Relaxed structures from a DFT study of As on B's site at the coherent twin boundary on (111) in BN (F-43m)

They can include metastable forms and reference structures, such as a clean host or a free molecule. Learned potentials proposed many of the starting structures, and made any amorphous part.

A guest at one site (AsB191N192), relaxed in r2SCAN:
384
Lattice="7.6573 -4.4209 0 0 8.8419 0 0 0 33.382" pbc="T T T"
N 3.827 -2.198 1.522
N 6.379 -2.196 1.52
N 0.002 0.015 1.517
N 2.551 0.014 1.521
N 5.101 0.015 1.517
N 7.655 0.014 1.521
N 1.275 2.225 1.521
N 3.827 2.225 1.521
N 6.381 2.225 1.52
N 2.551 4.436 1.522
N 5.105 4.435 1.521
N 1.276 6.644 1.522
B 5.104 -2.933 2.042
B 7.656 -2.932 2.038
B 1.276 -0.724 2.039
B 3.826 -0.724 2.039
B 6.374 -0.72 2.035
B 2.551 1.489 2.041
B 5.104 1.488 2.038
B 7.656 1.488 2.042
B 1.275 3.7 2.042
B 3.827 3.7 2.042
B 6.386 3.701 2.035
B 2.551 5.909 2.044
N 5.104 -2.931 3.604
N 7.654 -2.929 3.596
N 1.277 -0.723 3.599
N 3.825 -0.723 3.6
N 6.368 -0.715 3.59
N 2.551 1.489 3.602
N 5.105 1.492 3.596
N 7.656 1.49 3.604
N 1.274 3.702 3.601
N 3.829 3.702 3.601
N 6.391 3.706 3.59
N 2.551 5.911 3.608
B 6.383 -3.665 4.12
B 2.551 -1.458 4.125
B 5.098 -1.457 4.121
B 7.638 -1.445 4.102
B 1.274 0.749 4.116
B 3.829 0.749 4.116
B 6.376 0.756 4.12
B 2.551 2.964 4.125
B 5.122 2.976 4.102
B 1.274 5.174 4.128
B 3.828 5.174 4.128
B 0.005 7.385 4.121
N 7.618 -1.436 5.638
N 5.142 2.985 5.638
N 6.383 -3.663 5.688
N 2.551 -1.455 5.694
N 5.093 -1.458 5.687
N 1.266 0.747 5.674
N 3.836 0.747 5.674
N 6.377 0.758 5.688
N 2.551 2.958 5.693
N 1.273 5.175 5.693
N 3.829 5.175 5.693
N 0.01 7.384 5.687
B 1.2 2.228 6.141
B 3.902 2.228 6.141
B 7.655 -4.41 6.212
B 3.822 -2.195 6.219
B 6.358 -2.189 6.203
B 2.551 0.024 6.206
B 5.105 0.011 6.212
B 7.647 0.024 6.207
B 6.402 2.232 6.203
B 2.551 4.437 6.214
B 5.113 4.445 6.207
B 1.281 6.647 6.219
N 0.982 2.257 7.615
N 4.12 2.257 7.615
N 3.816 -2.198 7.792
N 6.316 -2.197 7.786
N 2.551 -0.008 7.787
N 5.112 0.002 7.787
N 7.64 0.03 7.784
N 6.444 2.223 7.786
N 2.551 4.439 7.767
N 7.647 4.422 7.787
N 5.12 4.451 7.784
N 1.287 6.644 7.792
B 7.561 -2.949 8.28
B 1.274 -0.731 8.33
B 3.829 -0.731 8.33
B 6.371 -0.731 8.316
B 5.199 1.472 8.28
B 1.254 3.692 8.307
B 3.848 3.692 8.307
B 6.389 3.69 8.316
B 0.021 5.906 8.315
B 2.551 5.903 8.311
B 5.082 5.906 8.315
As 2.551 1.827 8.437
N 7.653 -2.958 9.902
N 3.828 -0.755 9.92
N 6.376 -0.746 9.904
N 5.107 1.463 9.902
N 1.261 3.663 9.913
N 3.842 3.663 9.913
N 6.383 3.674 9.904
N 0.002 5.883 9.906
N 2.551 5.879 9.901
N 5.1 5.883 9.906
N 1.275 8.087 9.92
N 2.551 1.373 10.212
B 6.375 -2.22 10.431
B 5.105 -0.014 10.433
B 7.65 -0.012 10.436
B 6.385 2.201 10.431
B 2.551 4.4 10.422
B 5.11 4.408 10.436
B 7.655 4.407 10.433
B 1.274 6.61 10.435
B 3.828 6.61 10.435
B 2.551 -0.074 10.526
B 1.248 2.19 10.516
B 3.855 2.19 10.516
N 6.377 -2.225 12.001
N 5.103 -0.016 12.003
N 7.65 -0.015 12.005
N 1.254 2.199 12.049
N 3.849 2.199 12.049
N 6.383 2.196 12.001
N 2.551 4.399 11.998
N 5.11 4.406 12.005
N 1.275 6.607 12.005
N 3.827 6.607 12.005
N 0 8.826 12.003
N 2.551 -0.061 12.069
B 5.101 -1.493 12.523
B 7.644 -1.485 12.543
B 6.379 0.722 12.524
B 2.551 2.936 12.543
B 5.116 2.936 12.543
B 1.273 5.137 12.522
B 3.83 5.137 12.522
B 6.381 5.143 12.524
B 0.001 7.349 12.523
B 1.27 0.708 12.552
B 3.833 0.708 12.552
B 2.551 7.329 12.555
N 5.102 -1.49 14.089
N 7.649 -1.486 14.099
N 1.272 0.717 14.103
N 3.83 0.717 14.103
N 6.379 0.722 14.089
N 2.551 2.932 14.098
N 5.111 2.934 14.099
N 1.275 5.138 14.089
N 3.828 5.138 14.089
N 6.381 5.143 14.089
N 2.551 7.337 14.108
N 0 7.352 14.089
B 7.653 -2.962 14.616
B 3.828 -0.758 14.618
B 6.376 -0.751 14.614
B 2.551 1.457 14.618
B 5.107 1.459 14.616
B 7.656 1.457 14.609
B 1.272 3.669 14.615
B 3.83 3.669 14.615
B 6.384 3.67 14.614
B 2.551 5.872 14.617
B 5.104 5.878 14.609
B 1.275 8.084 14.618
N 7.655 -2.961 16.175
N 3.828 -0.753 16.176
N 6.378 -0.75 16.174
N 2.551 1.459 16.175
N 5.105 1.46 16.175
N 7.656 1.459 16.171
N 1.274 3.67 16.174
N 3.828 3.67 16.174
N 6.382 3.671 16.174
N 2.551 5.876 16.176
N 5.104 5.88 16.171
N 1.275 8.089 16.176
B 6.379 -2.223 16.693
B 2.551 -0.015 16.694
B 5.104 -0.013 16.695
B 7.655 -0.013 16.692
B 1.274 2.197 16.694
B 3.828 2.197 16.694
B 6.381 2.198 16.693
B 2.551 4.406 16.695
B 5.105 4.408 16.692
B 7.656 4.408 16.695
B 1.275 6.616 16.694
B 3.828 6.616 16.694
N 6.379 -2.221 18.253
N 2.551 -0.012 18.254
N 5.104 -0.011 18.254
N 7.656 -0.011 18.253
N 1.275 2.199 18.253
N 3.828 2.199 18.253
N 6.381 2.199 18.253
N 2.551 4.409 18.254
N 5.104 4.41 18.253
N 7.656 4.41 18.254
N 1.275 6.619 18.253
N 3.828 6.619 18.253
B 5.104 -1.484 18.773
B 7.656 -1.484 18.772
B 1.275 0.726 18.773
B 3.828 0.726 18.773
B 6.38 0.726 18.772
B 2.551 2.936 18.773
B 5.104 2.937 18.772
B 7.656 2.937 18.773
B 1.275 5.147 18.773
B 3.828 5.147 18.773
B 6.38 5.147 18.772
B 2.551 7.357 18.772
N 5.104 -1.482 20.332
N 7.656 -1.482 20.332
N 1.275 0.729 20.332
N 3.827 0.729 20.332
N 6.38 0.729 20.332
N 2.551 2.939 20.332
N 5.104 2.939 20.332
N 7.656 2.939 20.332
N 1.275 5.149 20.332
N 3.828 5.149 20.332
N 6.38 5.15 20.332
N 2.551 7.36 20.332
B 7.656 -2.955 20.851
B 3.827 -0.744 20.851
B 6.38 -0.744 20.851
B 2.551 1.466 20.852
B 5.104 1.466 20.851
B 7.656 1.466 20.851
B 1.275 3.677 20.851
B 3.828 3.677 20.851
B 6.38 3.677 20.851
B 2.551 5.887 20.851
B 5.104 5.887 20.851
B 1.275 8.098 20.851
N 7.656 -2.952 22.411
N 3.827 -0.742 22.411
N 6.38 -0.742 22.411
N 2.551 1.469 22.411
N 5.104 1.469 22.411
N 7.656 1.469 22.411
N 1.275 3.679 22.411
N 3.828 3.679 22.411
N 6.38 3.679 22.411
N 2.551 5.889 22.411
N 5.104 5.889 22.411
N 1.275 8.1 22.411
B 6.38 -2.215 22.93
B 2.551 -0.004 22.93
B 5.104 -0.004 22.93
B 7.656 -0.004 22.93
B 1.275 2.206 22.93
B 3.828 2.206 22.93
B 6.38 2.206 22.93
B 2.551 4.417 22.93
B 5.104 4.417 22.93
B 7.656 4.417 22.93
B 1.275 6.627 22.93
B 3.828 6.627 22.93
N 6.38 -2.212 24.489
N 2.551 -0.002 24.489
N 5.104 -0.002 24.489
N 7.656 -0.002 24.489
N 1.275 2.209 24.489
N 3.828 2.209 24.489
N 6.38 2.209 24.489
N 2.551 4.419 24.489
N 5.104 4.419 24.489
N 7.656 4.419 24.489
N 1.275 6.629 24.489
N 3.828 6.629 24.489
B 5.104 -1.475 25.013
B 7.656 -1.475 25.013
B 1.275 0.736 25.013
B 3.828 0.736 25.013
B 6.38 0.736 25.013
B 2.551 2.946 25.013
B 5.104 2.946 25.013
B 7.656 2.946 25.013
B 1.275 5.157 25.013
B 3.828 5.157 25.013
B 6.38 5.157 25.013
B 2.551 7.367 25.013
N 6.38 -3.683 26.585
N 2.551 -1.472 26.585
N 5.104 -1.472 26.585
N 7.656 -1.472 26.585
N 1.275 0.738 26.585
N 3.828 0.738 26.585
N 6.38 0.738 26.585
N 2.551 2.949 26.585
N 5.104 2.949 26.585
N 7.656 2.949 26.585
N 1.275 5.159 26.585
N 3.828 5.159 26.585
B 7.656 -4.419 27.107
B 3.827 -2.208 27.107
B 6.38 -2.208 27.107
B 2.551 0.002 27.107
B 5.104 0.002 27.107
B 7.656 0.002 27.107
B 1.275 2.213 27.107
B 3.828 2.213 27.107
B 6.38 2.213 27.107
B 2.551 4.423 27.107
B 5.104 4.423 27.107
B 1.275 6.634 27.107
N 7.656 -4.416 28.666
N 3.827 -2.206 28.666
N 6.38 -2.206 28.666
N 2.551 0.005 28.666
N 5.104 0.005 28.666
N 7.656 0.005 28.666
N 1.275 2.215 28.666
N 3.828 2.215 28.666
N 6.38 2.215 28.666
N 2.551 4.426 28.666
N 5.104 4.426 28.666
N 1.275 6.636 28.666
B 5.104 -2.942 29.185
B 7.656 -2.942 29.185
B 1.275 -0.731 29.185
B 3.827 -0.731 29.185
B 6.38 -0.731 29.185
B 2.551 1.479 29.185
B 5.104 1.479 29.185
B 7.656 1.479 29.185
B 1.275 3.69 29.185
B 3.828 3.69 29.185
B 6.38 3.689 29.185
B 2.551 5.9 29.185
N 5.104 -2.94 30.745
N 7.656 -2.939 30.745
N 1.275 -0.729 30.745
N 3.827 -0.729 30.745
N 6.38 -0.729 30.745
N 2.551 1.482 30.744
N 5.104 1.482 30.745
N 7.656 1.481 30.745
N 1.275 3.692 30.745
N 3.828 3.692 30.745
N 6.38 3.692 30.745
N 2.551 5.902 30.745
B 6.38 -3.676 31.264
B 2.551 -1.465 31.264
B 5.103 -1.465 31.264
B 7.656 -1.465 31.264
B 1.275 0.746 31.264
B 3.827 0.746 31.264
B 6.38 0.745 31.264
B 2.551 2.956 31.264
B 5.104 2.956 31.264
B 7.656 2.956 31.264
B 1.275 5.166 31.264
B 3.828 5.166 31.264
N 6.38 -3.673 32.823
N 2.551 -1.463 32.824
N 5.103 -1.463 32.823
N 7.656 -1.463 32.824
N 1.276 0.748 32.823
N 3.827 0.748 32.823
N 6.38 0.748 32.823
N 2.551 2.959 32.824
N 5.104 2.958 32.824
N 1.275 5.169 32.824
N 3.828 5.169 32.824
N 0 7.379 32.823
B 3.827 -2.199 33.344
B 6.379 -2.199 33.343
B 0 0.012 33.341
B 2.551 0.012 33.343
B 5.102 0.012 33.341
B 7.656 0.012 33.343
B 1.275 2.223 33.343
B 3.827 2.223 33.343
B 6.381 2.222 33.343
B 2.551 4.433 33.344
B 5.104 4.433 33.343
B 1.275 6.642 33.344

A guest at one site (AsB191N192), relaxed in r2SCAN:
384
Lattice="7.6573 -4.4209 0 0 8.8419 0 0 0 33.382" pbc="T T T"
N 6.392 -2.217 1.523
N 0.014 -0.006 1.518
N 2.565 -0.008 1.522
N 5.117 -0.008 1.523
N 1.288 2.203 1.522
N 3.841 2.202 1.522
N 6.394 2.203 1.522
N 0.011 4.413 1.523
N 2.563 4.41 1.518
N 5.117 4.414 1.521
N 1.287 6.622 1.521
N 3.84 6.623 1.522
B 3.842 -0.745 2.043
B 6.393 -0.745 2.045
B 0.012 1.467 2.04
B 2.565 1.465 2.042
B 5.118 1.465 2.043
B 1.287 3.675 2.04
B 3.841 3.676 2.039
B 6.398 3.68 2.036
B 0.012 5.887 2.043
B 2.564 5.88 2.036
B 5.117 5.887 2.043
B 1.289 8.097 2.039
N 3.843 -0.748 3.602
N 6.395 -0.746 3.609
N 0.013 1.468 3.601
N 2.565 1.465 3.603
N 5.121 1.465 3.602
N 1.287 3.674 3.6
N 3.845 3.676 3.597
N 6.405 3.682 3.591
N 0.014 5.886 3.605
N 2.565 5.873 3.591
N 5.119 5.886 3.605
N 1.291 8.094 3.597
B 6.398 -3.688 4.122
B 5.118 -1.483 4.129
B 1.285 0.729 4.117
B 3.843 0.728 4.126
B 6.395 0.729 4.129
B 0.013 2.939 4.126
B 2.563 2.942 4.117
B 5.138 2.948 4.103
B 1.287 5.144 4.122
B 3.843 5.144 4.121
B 2.568 7.338 4.103
B 0.018 7.361 4.121
N 5.156 2.961 5.639
N 2.566 7.316 5.639
N 6.4 -3.684 5.688
N 5.119 -1.485 5.694
N 1.28 0.723 5.675
N 3.838 0.73 5.694
N 6.396 0.729 5.694
N 0.016 2.937 5.695
N 2.565 2.949 5.675
N 1.284 5.14 5.688
N 3.845 5.143 5.689
N 0.02 7.359 5.689
B 2.53 -0.075 6.142
B 3.881 2.265 6.142
B 6.397 -2.214 6.22
B 5.119 -0.009 6.215
B 1.296 2.198 6.207
B 6.406 2.206 6.208
B 0.01 4.408 6.22
B 2.563 4.416 6.213
B 5.134 4.428 6.204
B 1.283 6.601 6.204
B 3.845 6.61 6.208
B 0.009 8.834 6.213
N 2.447 -0.278 7.616
N 4.015 2.44 7.616
N 6.397 -2.207 7.793
N 5.12 -0.01 7.768
N 1.269 2.214 7.788
N 6.415 2.208 7.785
N 0.004 4.404 7.793
N 2.558 4.427 7.788
N 7.654 4.412 7.788
N 5.148 4.469 7.787
N 1.255 6.569 7.787
N 3.847 6.601 7.785
B 5.126 -2.935 8.316
B 3.825 -0.76 8.308
B 6.388 -0.742 8.312
B 7.656 1.448 8.316
B 0.004 1.469 8.331
B 5.122 1.487 8.308
B 1.281 3.682 8.331
B 6.39 3.688 8.317
B 3.875 3.767 8.281
B 2.553 5.884 8.317
B 1.227 8.022 8.281
As 2.858 1.296 8.438
N 5.096 -2.939 9.907
N 7.641 -2.939 9.921
N 3.803 -0.74 9.914
N 6.367 -0.73 9.902
N 5.094 1.496 9.914
N 7.645 1.476 9.907
N 1.26 3.692 9.921
N 3.821 3.692 9.903
N 6.374 3.691 9.905
N 2.542 5.896 9.905
N 1.265 8.106 9.903
N 2.465 1.523 10.213
B 6.362 -2.201 10.436
B 5.086 0.01 10.423
B 7.639 0.011 10.436
B 6.373 2.221 10.437
B 2.541 4.428 10.434
B 5.099 4.429 10.432
B 7.645 4.426 10.434
B 1.265 6.631 10.432
B 3.815 6.632 10.437
B 2.521 -0.014 10.517
B 1.212 2.247 10.527
B 3.824 2.243 10.517
N 7.644 -4.413 12.004
N 6.36 -2.199 12.006
N 2.532 -0.014 12.05
N 5.086 0.01 11.999
N 7.636 0.011 12.006
N 3.829 2.234 12.05
N 6.37 2.222 12.006
N 2.538 4.427 12.004
N 5.094 4.43 12.002
N 1.262 6.635 12.002
N 3.812 6.633 12.006
N 1.223 2.24 12.07
B 6.366 -3.674 12.524
B 5.086 -1.466 12.523
B 3.818 0.742 12.544
B 6.364 0.748 12.523
B 5.101 2.963 12.544
B 7.645 2.954 12.525
B 1.258 5.164 12.524
B 3.816 5.163 12.525
B 2.536 7.362 12.544
B 7.623 -1.455 12.556
B 1.249 0.746 12.553
B 2.53 2.965 12.553
N 6.367 -3.675 14.09
N 5.087 -1.465 14.09
N 7.63 -1.459 14.109
N 1.258 0.743 14.104
N 3.815 0.743 14.099
N 6.364 0.746 14.09
N 2.537 2.959 14.104
N 5.097 2.959 14.1
N 7.645 2.955 14.09
N 1.261 5.164 14.09
N 3.815 5.163 14.09
N 2.537 7.367 14.1
B 5.09 -2.94 14.61
B 7.638 -2.938 14.619
B 3.814 -0.733 14.616
B 6.361 -0.726 14.618
B 2.537 1.481 14.619
B 5.093 1.483 14.616
B 7.643 1.481 14.61
B 1.257 3.694 14.619
B 3.817 3.694 14.617
B 6.37 3.693 14.615
B 2.538 5.898 14.615
B 1.261 8.109 14.617
N 5.092 -2.941 16.172
N 7.643 -2.94 16.177
N 3.816 -0.731 16.175
N 6.364 -0.728 16.177
N 2.54 1.48 16.176
N 5.093 1.481 16.175
N 7.644 1.48 16.172
N 1.262 3.692 16.177
N 3.817 3.691 16.176
N 6.371 3.692 16.175
N 2.54 5.898 16.175
N 1.264 8.11 16.176
B 7.645 -4.415 16.696
B 6.367 -2.204 16.695
B 2.54 0.005 16.695
B 5.092 0.007 16.696
B 7.644 0.007 16.695
B 1.263 2.217 16.695
B 3.817 2.217 16.695
B 6.37 2.217 16.693
B 2.54 4.427 16.696
B 5.094 4.428 16.694
B 1.264 6.636 16.694
B 3.817 6.636 16.693
N 7.647 -4.416 18.255
N 6.37 -2.205 18.254
N 2.542 0.005 18.254
N 5.094 0.005 18.255
N 7.647 0.005 18.254
N 1.266 2.215 18.255
N 3.819 2.215 18.254
N 6.371 2.215 18.254
N 2.542 4.425 18.255
N 5.095 4.426 18.254
N 1.266 6.635 18.254
N 3.819 6.636 18.254
B 6.372 -3.679 18.774
B 5.095 -1.469 18.774
B 7.647 -1.469 18.773
B 1.267 0.741 18.774
B 3.819 0.741 18.774
B 6.371 0.742 18.774
B 2.543 2.952 18.774
B 5.096 2.952 18.773
B 7.648 2.952 18.773
B 1.267 5.162 18.774
B 3.819 5.162 18.773
B 2.543 7.372 18.773
N 5.097 -1.47 20.333
N 7.65 -1.47 20.333
N 1.269 0.74 20.333
N 3.821 0.74 20.333
N 6.374 0.74 20.333
N 2.545 2.95 20.333
N 5.098 2.951 20.333
N 7.65 2.95 20.333
N 1.269 5.161 20.333
N 3.821 5.161 20.333
N 6.374 5.161 20.333
N 2.545 7.371 20.333
B 7.65 -2.944 20.852
B 3.822 -0.734 20.852
B 6.374 -0.734 20.852
B 2.546 1.477 20.853
B 5.098 1.477 20.852
B 7.65 1.477 20.852
B 1.269 3.687 20.852
B 3.822 3.687 20.852
B 6.374 3.687 20.852
B 2.546 5.897 20.852
B 5.098 5.897 20.852
B 1.269 8.108 20.852
N 7.653 -2.946 22.412
N 3.824 -0.735 22.412
N 6.376 -0.735 22.412
N 2.548 1.475 22.412
N 5.1 1.475 22.412
N 7.653 1.475 22.412
N 1.271 3.686 22.412
N 3.824 3.686 22.412
N 6.376 3.686 22.412
N 2.548 5.896 22.412
N 5.1 5.896 22.412
N 1.272 8.107 22.412
B 6.377 -2.209 22.931
B 2.548 0.001 22.931
B 5.101 0.001 22.931
B 7.653 0.001 22.931
B 1.272 2.212 22.931
B 3.825 2.212 22.931
B 6.377 2.212 22.931
B 2.548 4.422 22.931
B 5.101 4.422 22.931
B 7.653 4.422 22.931
B 1.272 6.633 22.931
B 3.825 6.633 22.931
N 6.379 -2.21 24.49
N 2.55 0 24.49
N 5.103 0 24.49
N 7.655 0 24.49
N 1.274 2.211 24.49
N 3.827 2.211 24.49
N 6.379 2.211 24.49
N 2.55 4.421 24.49
N 5.103 4.421 24.49
N 7.655 4.421 24.49
N 1.274 6.631 24.49
N 3.827 6.631 24.49
B 5.104 -1.474 25.014
B 7.656 -1.474 25.014
B 1.275 0.737 25.014
B 3.827 0.737 25.014
B 6.38 0.737 25.014
B 2.551 2.947 25.014
B 5.104 2.947 25.014
B 7.656 2.947 25.014
B 1.275 5.157 25.014
B 3.827 5.157 25.014
B 6.38 5.157 25.014
B 2.551 7.368 25.014
N 5.106 -1.475 26.586
N 1.277 0.735 26.586
N 3.83 0.735 26.586
N 6.382 0.735 26.586
N 0.001 2.946 26.586
N 2.553 2.946 26.586
N 5.106 2.946 26.586
N 1.277 5.156 26.586
N 3.83 5.156 26.586
N 6.382 5.156 26.586
N 0.001 7.367 26.586
N 2.553 7.367 26.586
B 6.383 -2.212 27.108
B 2.554 -0.002 27.108
B 5.106 -0.002 27.108
B 1.278 2.208 27.108
B 3.83 2.209 27.108
B 6.383 2.209 27.108
B 0.002 4.419 27.108
B 2.554 4.419 27.108
B 5.106 4.419 27.108
B 1.278 6.629 27.108
B 3.83 6.629 27.108
B 0.002 8.84 27.108
N 6.385 -2.214 28.667
N 2.556 -0.003 28.667
N 5.109 -0.003 28.667
N 1.28 2.207 28.667
N 3.832 2.207 28.667
N 6.385 2.207 28.667
N 0.004 4.418 28.667
N 2.556 4.418 28.667
N 5.109 4.418 28.667
N 1.28 6.628 28.667
N 3.832 6.628 28.667
N 0.004 8.839 28.667
B 3.833 -0.74 29.186
B 6.385 -0.74 29.186
B 0.004 1.47 29.186
B 2.557 1.47 29.186
B 5.109 1.47 29.186
B 1.281 3.68 29.186
B 3.833 3.681 29.186
B 6.385 3.681 29.186
B 0.004 5.891 29.186
B 2.557 5.891 29.186
B 5.109 5.891 29.186
B 1.281 8.101 29.186
N 3.835 -0.742 30.746
N 6.388 -0.742 30.746
N 0.007 1.469 30.746
N 2.559 1.469 30.745
N 5.111 1.469 30.746
N 1.283 3.679 30.746
N 3.835 3.679 30.746
N 6.388 3.679 30.746
N 0.006 5.89 30.746
N 2.559 5.89 30.746
N 5.111 5.89 30.746
N 1.283 8.1 30.746
B 6.388 -3.689 31.265
B 5.112 -1.479 31.265
B 1.284 0.732 31.265
B 3.836 0.732 31.265
B 6.388 0.732 31.265
B 0.007 2.942 31.265
B 2.56 2.942 31.265
B 5.112 2.942 31.265
B 1.283 5.152 31.265
B 3.836 5.153 31.265
B 0.007 7.363 31.265
B 2.56 7.363 31.265
N 6.39 -3.69 32.824
N 5.114 -1.48 32.825
N 1.286 0.731 32.824
N 3.838 0.73 32.825
N 6.39 0.731 32.825
N 0.009 2.941 32.825
N 2.562 2.94 32.824
N 5.114 2.941 32.825
N 1.285 5.151 32.824
N 3.838 5.151 32.824
N 0.009 7.362 32.824
N 2.562 7.362 32.825
B 6.39 -2.217 33.345
B 0.011 -0.006 33.342
B 2.563 -0.007 33.344
B 5.115 -0.007 33.345
B 1.286 2.204 33.344
B 3.839 2.203 33.344
B 6.391 2.204 33.344
B 0.009 4.414 33.345
B 2.562 4.413 33.342
B 5.115 4.415 33.344
B 1.286 6.624 33.344
B 3.839 6.624 33.344
